Relaxed point defects in FeNi2Pd3 (Cmmm)

Each is one defect in a periodic cell, named by the atoms that it adds and removes. Nearby atoms may have rearranged, and its site needn't be the most stable one. Unless it was free, the lattice is the bulk crystal's, which may come from another functional.

One Fe vacancy (Fe11Ni24Pd36, net moment 69.7 μB), relaxed in r2SCAN:
71
Lattice="-5.7269 5.6956 7.2555 5.7269 5.6956 7.2555 0 22.7826 14.511" pbc="T T T"
Pd 0 1.908 1.74
Ni 0 3.779 3.609
Pd 0 5.696 5.385
Fe -1.866 5.696 7.255
Fe 1.866 5.696 7.255
Ni -3.773 7.636 7.255
Ni 0 7.554 7.255
Ni 3.773 7.636 7.255
Fe 0 11.391 7.255
Pd -1.907 7.609 9.078
Pd 1.907 7.609 9.078
Pd -3.811 9.492 9.09
Pd 0 9.485 9.066
Pd 3.811 9.492 9.09
Pd -1.898 11.391 9.076
Pd 1.898 11.391 9.076
Pd 0 13.298 9.066
Ni -1.883 9.547 10.91
Ni 1.883 9.547 10.91
Fe -3.744 11.391 10.922
Fe 0 11.391 10.932
Fe 3.744 11.391 10.922
Ni -1.883 13.236 10.91
Ni 1.883 13.236 10.91
Ni 0 15.17 10.902
Pd -3.82 13.305 12.688
Pd 3.82 13.305 12.688
Pd -1.916 15.188 12.676
Pd 1.916 15.188 12.676
Pd 0 17.087 12.657
Pd -1.881 11.391 12.8
Pd 1.881 11.391 12.8
Pd 0 13.299 12.77
Ni -3.812 15.224 14.511
Ni 3.812 15.224 14.511
Ni 0 15.25 14.511
Fe -1.895 17.087 14.511
Fe 1.895 17.087 14.511
Ni 0 18.924 14.511
Ni -3.812 18.95 14.511
Ni 3.812 18.95 14.511
Pd -1.881 22.783 16.222
Pd 1.881 22.783 16.222
Pd -1.916 18.986 16.345
Pd 1.916 18.986 16.345
Pd -3.82 20.869 16.334
Pd 0 20.875 16.251
Pd 3.82 20.869 16.334
Pd 0 17.087 16.365
Ni 0 19.004 18.12
Ni -1.883 20.938 18.112
Ni 1.883 20.938 18.112
Fe -3.744 22.783 18.1
Fe 0 22.783 18.09
Fe 3.744 22.783 18.1
Ni -1.883 24.627 18.112
Ni 1.883 24.627 18.112
Pd -1.898 22.783 19.946
Pd 1.898 22.783 19.946
Pd -3.811 24.682 19.932
Pd 3.811 24.682 19.932
Pd -1.907 26.565 19.944
Pd 1.907 26.565 19.944
Pd 0 20.876 19.956
Pd 0 24.689 19.956
Ni -3.773 26.538 21.766
Ni 3.773 26.538 21.766
Ni 0 26.62 21.766
Pd 0 28.478 23.637
Ni 0 30.395 25.413
Pd 0 32.266 27.281
